Relaxed structures: R-3m Bi2GeTe4(0001) on P-3m1 SrMg2N2(0001)

3 cells of Bi2GeTe4(0001) on 4 of SrMg2N2(0001), with [1-100] along [11-20]; the film is strained by −4.0% and −4.0% in the plane and +4.4% along its normal. The learned potential PET-MAD placed the film on the substrate, for up to three pairs of terminations. DFT then relaxed up to 6 Å on each side of the interface, with the rest of the substrate held and the rest of the film rigid, and the same atoms of each slab alone.

The interface (12 Bi, 6 Ge, 24 Mg, 24 N, 12 Sr and 24 Te atoms), relaxed in r2SCAN+rVV10:
102
Lattice="7.2053 0 0 -3.6027 6.24 0 0 0 60.48" pbc="T T F"
Mg 1.801 1.041 7.106
Mg 5.403 1.041 7.106
Mg -0.001 4.161 7.106
Mg 3.602 4.161 7.106
N 0 2.079 7.69
N 3.602 2.079 7.69
N -1.802 5.199 7.69
N 1.801 5.199 7.69
Sr 0.009 0.006 9.459
Sr 3.612 0.006 9.459
Sr -1.792 3.126 9.459
Sr 1.81 3.126 9.459
N 1.803 1.04 11.25
N 5.406 1.04 11.25
N 0.002 4.16 11.25
N 3.605 4.16 11.25
Mg 0 2.08 11.8
Mg 3.603 2.08 11.8
Mg -1.801 5.2 11.8
Mg 1.801 5.2 11.8
Mg 1.801 1.04 13.454
Mg 5.404 1.04 13.454
Mg 0 4.16 13.454
Mg 3.603 4.16 13.454
N 0 2.08 14.015
N 3.603 2.08 14.015
N -1.801 5.2 14.015
N 1.801 5.2 14.015
Sr 0 0 15.794
Sr 3.603 0 15.794
Sr -1.801 3.12 15.794
Sr 1.801 3.12 15.794
N 1.801 1.04 17.572
N 5.404 1.04 17.572
N 0 4.16 17.572
N 3.603 4.16 17.572
Mg 0 2.08 18.134
Mg 3.603 2.08 18.134
Mg -1.801 5.2 18.134
Mg 1.801 5.2 18.134
Mg 1.802 1.04 19.792
Mg 5.404 1.038 19.795
Mg 0.002 4.161 19.795
Mg 3.601 4.16 19.795
N 0.002 2.079 20.351
N 3.601 2.078 20.351
N -1.801 5.202 20.351
N 1.802 5.2 20.361
Sr -1.801 3.118 22.112
Sr 1.801 3.121 22.142
Sr 0.002 6.239 22.142
Sr 3.603 6.237 22.141
N 5.405 1.042 23.848
N -0.003 4.155 23.848
N 3.608 4.156 23.848
N 1.802 1.039 23.935
Mg -0.041 2.102 24.515
Mg 3.645 2.103 24.514
Mg -1.8 5.147 24.514
Mg 1.802 5.199 24.486
Te 1.811 0.982 26.981
Te 5.416 3.059 27.21
Te 1.813 5.133 27.394
Bi -0.508 1.014 29.079
Bi 3.009 2.962 29.091
Bi -0.667 5.19 29.081
Te 4.243 0.959 31.245
Te 0.612 3.083 31.246
Te 4.188 5.117 31.244
Ge 1.812 0.972 32.951
Ge 5.415 3.052 32.951
Ge 1.812 5.132 32.951
Te 6.617 0.973 34.66
Te 3.014 3.053 34.66
Te -0.588 5.133 34.66
Bi 4.215 0.974 36.835
Bi 0.612 3.054 36.835
Bi 4.215 5.134 36.835
Te 1.814 0.972 38.662
Te 5.417 3.052 38.662
Te 1.814 5.132 38.662
Te 6.617 0.974 41.955
Te 3.015 3.054 41.955
Te -0.588 5.134 41.955
Bi 4.215 0.975 43.784
Bi 0.613 3.055 43.784
Bi 4.215 5.135 43.784
Te 1.814 0.973 45.962
Te 5.417 3.053 45.962
Te 1.814 5.133 45.962
Ge 6.616 0.972 47.67
Ge 3.013 3.052 47.67
Ge -0.59 5.132 47.67
Te 4.217 0.975 49.368
Te 0.614 3.055 49.368
Te 4.217 5.135 49.368
Bi 1.817 0.976 51.549
Bi 5.42 3.056 51.549
Bi 1.817 5.136 51.549
Te 6.621 0.974 53.375
Te 3.018 3.054 53.375
Te -0.585 5.134 53.375

The strained slab of R-3m Bi2GeTe4(0001) alone (12 Bi, 6 Ge and 24 Te atoms), relaxed in r2SCAN+rVV10:
42
Lattice="7.2053 0 0 -3.6027 6.24 0 0 0 40.32" pbc="T T F"
Te 1.816 0.973 7.107
Te 5.418 3.053 7.107
Te 1.816 5.133 7.107
Bi 6.619 0.972 8.922
Bi 3.016 3.052 8.922
Bi -0.587 5.132 8.922
Te 4.216 0.972 11.101
Te 0.614 3.052 11.101
Te 4.216 5.132 11.101
Ge 1.812 0.969 12.802
Ge 5.415 3.049 12.802
Ge 1.812 5.129 12.802
Te 6.617 0.97 14.51
Te 3.014 3.05 14.51
Te -0.588 5.13 14.51
Bi 4.215 0.971 16.686
Bi 0.612 3.051 16.686
Bi 4.215 5.131 16.686
Te 1.814 0.97 18.513
Te 5.417 3.05 18.513
Te 1.814 5.129 18.513
Te 6.617 0.971 21.806
Te 3.015 3.051 21.806
Te -0.588 5.131 21.806
Bi 4.215 0.973 23.635
Bi 0.613 3.053 23.635
Bi 4.215 5.133 23.635
Te 1.814 0.971 25.813
Te 5.417 3.05 25.813
Te 1.814 5.13 25.813
Ge 6.616 0.969 27.52
Ge 3.013 3.049 27.52
Ge -0.59 5.129 27.52
Te 4.217 0.972 29.218
Te 0.614 3.052 29.218
Te 4.217 5.132 29.218
Bi 1.817 0.973 31.4
Bi 5.42 3.053 31.4
Bi 1.817 5.133 31.4
Te 6.621 0.971 33.225
Te 3.018 3.051 33.225
Te -0.584 5.131 33.225
